Relaxed structures: Pnma MoO3(100) on P4/nbm BaAl2Te4(100)

8 cells of MoO3(100) on 2 of BaAl2Te4(100), with [021] along [010]; the film is strained by +4.6% and −4.6% in the plane and +0.5% along its normal. The learned potential PET-MAD placed the film on the substrate, for up to three pairs of terminations. DFT then relaxed up to 6 Å on each side of the interface, with the rest of the substrate held and the rest of the film rigid, and the same atoms of each slab alone.

The interface (20 Al, 10 Ba, 48 Mo, 144 O and 40 Te atoms), relaxed in r2SCAN+rVV10:
262
Lattice="0 8.5429 0 -13.4352 0 0 0 0 56" pbc="T T F"
Te -11.756 2.79 7.104
Te -5.039 2.79 7.104
Te -8.393 5.761 7.103
Te -1.676 5.761 7.103
Al -10.075 4.275 8.491
Al -6.718 4.273 8.464
Al -3.358 4.275 8.491
Al -0.001 4.273 8.464
Ba -6.72 0 8.713
Ba -0.002 0 8.713
Te -8.398 2.844 9.947
Te -1.681 2.844 9.947
Te -11.755 5.702 9.948
Te -5.037 5.702 9.948
Te -11.742 1.444 11.416
Te -5.024 1.444 11.416
Te -8.409 7.101 11.413
Te -1.692 7.101 11.413
Al -10.076 0 12.838
Al -6.718 0 12.838
Al -3.359 0 12.838
Al 0 0 12.838
Ba -6.718 4.271 12.838
Ba 0 4.271 12.838
Te -8.407 1.436 14.274
Te -1.69 1.436 14.274
Te -11.745 7.107 14.274
Te -5.028 7.107 14.274
Te -11.745 2.836 15.674
Te -5.028 2.836 15.674
Te -8.407 5.707 15.674
Te -1.69 5.707 15.674
Ba -6.718 0 17.109
Ba 0 0 17.109
Al -10.076 4.271 17.109
Al -6.718 4.271 17.109
Al -3.359 4.271 17.109
Al 0 4.271 17.109
Te -8.407 2.836 18.545
Te -1.69 2.836 18.545
Te -11.745 5.707 18.545
Te -5.028 5.707 18.545
Te -11.745 1.436 19.945
Te -5.028 1.436 19.945
Te -8.407 7.107 19.945
Te -1.69 7.107 19.945
Al -10.076 0 21.381
Al -6.718 0 21.381
Al -3.359 0 21.381
Al 0 0 21.381
Ba -6.718 4.271 21.381
Ba 0 4.271 21.381
Te -8.403 1.436 22.806
Te -1.68 1.398 22.847
Te -11.758 7.141 22.845
Te -5.033 7.105 22.807
Te -4.995 2.836 24.128
Te -8.441 5.696 24.111
Te -11.846 2.656 24.244
Te -1.619 5.879 24.251
Al -10.033 4.106 25.489
Al -6.732 4.257 25.518
Al -3.421 4.431 25.518
Al -0.001 4.277 25.621
Ba -6.731 8.53 25.626
Ba -0.035 8.535 26.14
Te -8.32 2.751 26.92
Te -11.59 5.595 26.936
Te -1.836 2.96 26.962
Te -5.162 5.752 26.958
O -5.186 3.034 28.809
O -8.323 5.46 28.812
O -6.776 8.526 28.783
O -1.448 0.675 28.9
O -10.421 1.939 28.911
O -3.029 6.511 28.898
O -0.05 4.348 28.987
O -12.089 7.782 28.992
Mo -9.99 2.022 30.529
Mo -4.899 3.04 30.455
Mo -8.25 5.244 30.468
O -10.192 6.514 30.508
Mo -6.589 8.418 30.462
Mo -1.519 0.894 30.579
O -8.496 1.127 30.606
O -3.421 2.119 30.573
Mo -13.298 4.152 30.645
Mo -3.16 6.271 30.551
Mo -11.673 7.417 30.596
O -5.124 7.495 30.603
O -6.803 4.309 30.67
O -11.852 3.196 30.797
O -1.737 5.344 30.888
O -0.082 0.05 31.04
O -9.418 3.814 30.966
O -4.341 4.818 30.95
O -6.03 1.61 31.079
O -1.026 2.683 31.101
O -7.726 7.016 31.079
O -11.05 0.578 31.228
O -12.728 5.938 31.176
O -2.702 8.056 31.163
O -8.57 5.397 32.847
O -6.872 0.043 32.877
O -1.875 1.121 32.936
O -10.219 2.21 32.882
O -5.184 3.236 32.852
O -0.161 4.313 32.913
O -3.546 6.436 32.877
O -11.89 7.521 32.921
O -7.781 2.744 33.24
O -6.126 5.906 33.243
O -4.464 0.589 33.273
O -12.839 1.684 33.285
O -2.772 3.809 33.259
O -11.153 4.868 33.263
O -1.09 7.005 33.272
O -9.464 8.075 33.264
Mo -11.377 0.772 33.463
Mo -6.333 1.806 33.456
Mo -1.318 2.88 33.468
Mo -9.688 3.965 33.462
Mo -4.663 4.993 33.462
Mo -13.062 6.097 33.464
Mo -8.011 7.153 33.457
Mo -3.006 8.211 33.465
O -11.207 0.645 35.12
O -6.169 1.713 35.12
O -1.131 2.781 35.12
O -9.528 3.849 35.12
O -4.49 4.916 35.12
O -12.887 5.984 35.12
O -7.849 7.052 35.12
O -2.81 8.12 35.12
O -0.29 0.111 35.734
O -8.687 1.179 35.734
O -3.649 2.246 35.734
O -12.046 3.314 35.734
O -7.008 4.382 35.734
O -1.969 5.45 35.734
O -10.366 6.518 35.734
O -5.328 7.586 35.734
Mo -0.456 0.217 37.397
Mo -8.853 1.285 37.397
Mo -3.815 2.353 37.397
Mo -12.212 3.421 37.397
Mo -7.174 4.489 37.397
Mo -2.136 5.557 37.397
Mo -10.533 6.625 37.397
Mo -5.495 7.693 37.397
O -6.935 0.098 37.595
O -1.897 1.165 37.595
O -10.294 2.233 37.595
O -5.256 3.301 37.595
O -0.217 4.369 37.595
O -8.614 5.437 37.595
O -3.576 6.505 37.595
O -11.973 7.573 37.595
O -4.342 0.586 37.958
O -12.739 1.653 37.958
O -7.701 2.721 37.958
O -2.662 3.789 37.958
O -11.059 4.857 37.958
O -6.021 5.925 37.958
O -0.983 6.993 37.958
O -9.38 8.061 37.958
O -0.169 0.054 39.741
O -8.566 1.122 39.741
O -3.528 2.19 39.741
O -11.925 3.258 39.741
O -6.886 4.326 39.741
O -1.848 5.394 39.741
O -10.245 6.462 39.741
O -5.207 7.529 39.741
O -11.006 0.545 40.105
O -5.968 1.613 40.105
O -0.93 2.68 40.105
O -9.327 3.748 40.105
O -4.288 4.816 40.105
O -12.685 5.884 40.105
O -7.647 6.952 40.105
O -2.609 8.02 40.105
Mo -4.054 0.418 40.301
Mo -12.451 1.486 40.301
Mo -7.413 2.553 40.301
Mo -2.375 3.621 40.301
Mo -10.772 4.689 40.301
Mo -5.734 5.757 40.301
Mo -0.695 6.825 40.301
Mo -9.092 7.893 40.301
O -4.224 0.519 41.965
O -12.621 1.587 41.965
O -7.583 2.654 41.965
O -2.545 3.722 41.965
O -10.942 4.79 41.965
O -5.903 5.858 41.965
O -0.865 6.926 41.965
O -9.262 7.994 41.965
O -1.703 1.053 42.58
O -10.1 2.12 42.58
O -5.062 3.188 42.58
O -0.024 4.256 42.58
O -8.421 5.324 42.58
O -3.383 6.392 42.58
O -11.78 7.46 42.58
O -6.741 8.528 42.58
Mo -1.537 0.955 44.242
Mo -9.934 2.023 44.242
Mo -4.896 3.091 44.242
Mo -13.293 4.159 44.242
Mo -8.255 5.227 44.242
Mo -3.216 6.295 44.242
Mo -11.613 7.362 44.242
Mo -6.575 8.43 44.242
O -0.08 0.038 44.444
O -8.477 1.105 44.444
O -3.439 2.173 44.444
O -11.836 3.241 44.444
O -6.798 4.309 44.444
O -1.76 5.377 44.444
O -10.157 6.445 44.444
O -5.119 7.513 44.444
O -11.078 0.59 44.803
O -6.039 1.658 44.803
O -1.001 2.726 44.803
O -9.398 3.794 44.803
O -4.36 4.862 44.803
O -12.757 5.929 44.803
O -7.719 6.997 44.803
O -2.681 8.065 44.803
O -6.856 0.049 46.601
O -1.818 1.117 46.601
O -10.215 2.185 46.601
O -5.176 3.253 46.601
O -0.138 4.321 46.601
O -8.535 5.389 46.601
O -3.497 6.457 46.601
O -11.894 7.524 46.601
O -4.42 0.601 46.992
O -12.817 1.669 46.992
O -7.779 2.737 46.992
O -2.74 3.805 46.992
O -11.137 4.873 46.992
O -6.099 5.941 46.992
O -1.061 7.009 46.992
O -9.458 8.076 46.992
Mo -11.355 0.75 47.18
Mo -6.317 1.817 47.18
Mo -1.278 2.885 47.18
Mo -9.675 3.953 47.18
Mo -4.637 5.021 47.18
Mo -13.034 6.089 47.18
Mo -7.996 7.157 47.18
Mo -2.958 8.225 47.18
O -11.177 0.651 48.834
O -6.138 1.719 48.834
O -1.1 2.787 48.834
O -9.497 3.854 48.834
O -4.459 4.922 48.834
O -12.856 5.99 48.834
O -7.818 7.058 48.834
O -2.78 8.126 48.834

The strained slab of Pnma MoO3(100) alone (48 Mo and 144 O atoms), relaxed in r2SCAN+rVV10:
192
Lattice="0 8.5429 0 -13.4352 0 0 0 0 33.6" pbc="T T F"
O -1.725 1.057 6.878
O -10.123 2.124 6.878
O -5.085 3.193 6.879
O -0.045 4.26 6.878
O -8.442 5.328 6.878
O -3.405 6.397 6.878
O -11.802 7.464 6.878
O -6.764 8.532 6.879
Mo -1.546 0.957 8.533
Mo -9.944 2.025 8.533
Mo -4.904 3.093 8.533
Mo -13.302 4.161 8.533
Mo -8.264 5.228 8.533
Mo -3.225 6.297 8.533
Mo -11.623 7.364 8.533
Mo -6.584 8.432 8.533
O -0.086 0.035 8.721
O -8.484 1.101 8.72
O -3.444 2.17 8.722
O -11.842 3.238 8.719
O -6.804 4.305 8.719
O -1.766 5.374 8.721
O -10.162 6.442 8.721
O -5.123 7.511 8.722
O -11.085 0.59 9.099
O -6.046 1.658 9.1
O -1.009 2.727 9.099
O -9.406 3.794 9.099
O -4.367 4.862 9.1
O -12.765 5.93 9.099
O -7.727 6.998 9.099
O -2.689 8.066 9.099
O -6.888 0.042 10.891
O -1.85 1.11 10.891
O -10.246 2.178 10.891
O -5.208 3.245 10.891
O -0.172 4.314 10.89
O -8.568 5.382 10.891
O -3.53 6.45 10.891
O -11.927 7.518 10.891
O -4.453 0.593 11.255
O -12.85 1.661 11.255
O -7.811 2.729 11.255
O -2.772 3.797 11.254
O -11.168 4.866 11.255
O -6.131 5.934 11.255
O -1.093 7.001 11.255
O -9.49 8.069 11.255
Mo -11.391 0.745 11.455
Mo -6.353 1.812 11.455
Mo -1.315 2.88 11.455
Mo -9.712 3.948 11.455
Mo -4.674 5.016 11.455
Mo -13.071 6.084 11.455
Mo -8.033 7.152 11.455
Mo -2.995 8.219 11.455
O -11.22 0.646 13.116
O -6.182 1.714 13.116
O -1.144 2.782 13.116
O -9.541 3.85 13.116
O -4.502 4.918 13.116
O -12.899 5.986 13.116
O -7.861 7.054 13.116
O -2.823 8.121 13.116
O -0.302 0.112 13.73
O -8.7 1.18 13.73
O -3.661 2.248 13.73
O -12.058 3.316 13.73
O -7.02 4.384 13.73
O -1.982 5.451 13.73
O -10.379 6.519 13.73
O -5.341 7.587 13.73
Mo -0.469 0.219 15.393
Mo -8.866 1.287 15.393
Mo -3.828 2.355 15.393
Mo -12.225 3.423 15.393
Mo -7.186 4.49 15.393
Mo -2.148 5.558 15.393
Mo -10.545 6.626 15.393
Mo -5.507 7.694 15.393
O -6.948 0.099 15.591
O -1.909 1.167 15.591
O -10.306 2.235 15.591
O -5.268 3.303 15.591
O -0.23 4.371 15.591
O -8.627 5.439 15.591
O -3.589 6.506 15.591
O -11.986 7.574 15.591
O -4.354 0.587 15.954
O -12.751 1.655 15.954
O -7.713 2.723 15.954
O -2.675 3.791 15.954
O -11.072 4.859 15.954
O -6.034 5.926 15.954
O -0.996 6.994 15.954
O -9.393 8.062 15.954
O -0.181 0.056 17.736
O -8.578 1.124 17.736
O -3.54 2.192 17.736
O -11.937 3.26 17.736
O -6.899 4.327 17.736
O -1.861 5.395 17.736
O -10.258 6.463 17.736
O -5.22 7.531 17.736
O -11.019 0.546 18.101
O -5.98 1.614 18.101
O -0.942 2.682 18.101
O -9.339 3.75 18.101
O -4.301 4.818 18.101
O -12.698 5.886 18.101
O -7.66 6.953 18.101
O -2.622 8.021 18.101
Mo -4.067 0.419 18.297
Mo -12.464 1.487 18.297
Mo -7.426 2.555 18.297
Mo -2.387 3.623 18.297
Mo -10.784 4.691 18.297
Mo -5.746 5.758 18.297
Mo -0.708 6.826 18.297
Mo -9.105 7.894 18.297
O -4.237 0.52 19.96
O -12.634 1.588 19.96
O -7.595 2.656 19.96
O -2.557 3.724 19.96
O -10.954 4.792 19.96
O -5.916 5.859 19.96
O -0.878 6.927 19.96
O -9.275 7.995 19.96
O -1.716 1.054 20.575
O -10.113 2.122 20.575
O -5.075 3.19 20.575
O -0.036 4.258 20.575
O -8.433 5.326 20.575
O -3.395 6.394 20.575
O -11.792 7.461 20.575
O -6.754 8.529 20.575
Mo -1.55 0.957 22.238
Mo -9.947 2.025 22.238
Mo -4.908 3.093 22.238
Mo -13.305 4.16 22.238
Mo -8.267 5.228 22.238
Mo -3.229 6.296 22.238
Mo -11.626 7.364 22.238
Mo -6.588 8.432 22.238
O -0.093 0.039 22.44
O -8.49 1.107 22.44
O -3.452 2.175 22.44
O -11.849 3.243 22.44
O -6.811 4.311 22.44
O -1.772 5.378 22.44
O -10.169 6.446 22.44
O -5.131 7.514 22.44
O -11.09 0.592 22.799
O -6.052 1.66 22.799
O -1.014 2.727 22.799
O -9.411 3.795 22.799
O -4.373 4.863 22.799
O -12.77 5.931 22.799
O -7.731 6.999 22.799
O -2.693 8.067 22.799
O -6.869 0.051 24.596
O -1.83 1.119 24.596
O -10.227 2.187 24.596
O -5.189 3.255 24.596
O -0.151 4.322 24.596
O -8.548 5.39 24.596
O -3.51 6.458 24.596
O -11.907 7.526 24.596
O -4.432 0.603 24.988
O -12.829 1.671 24.988
O -7.791 2.739 24.988
O -2.753 3.807 24.988
O -11.15 4.874 24.988
O -6.112 5.942 24.988
O -1.074 7.01 24.988
O -9.471 8.078 24.988
Mo -11.367 0.751 25.175
Mo -6.329 1.819 25.175
Mo -1.291 2.887 25.175
Mo -9.688 3.955 25.175
Mo -4.65 5.023 25.175
Mo -13.047 6.09 25.175
Mo -8.009 7.158 25.175
Mo -2.97 8.226 25.175
O -11.189 0.652 26.829
O -6.151 1.72 26.829
O -1.113 2.788 26.829
O -9.51 3.856 26.829
O -4.472 4.924 26.829
O -12.868 5.992 26.829
O -7.83 7.06 26.829
O -2.792 8.127 26.829
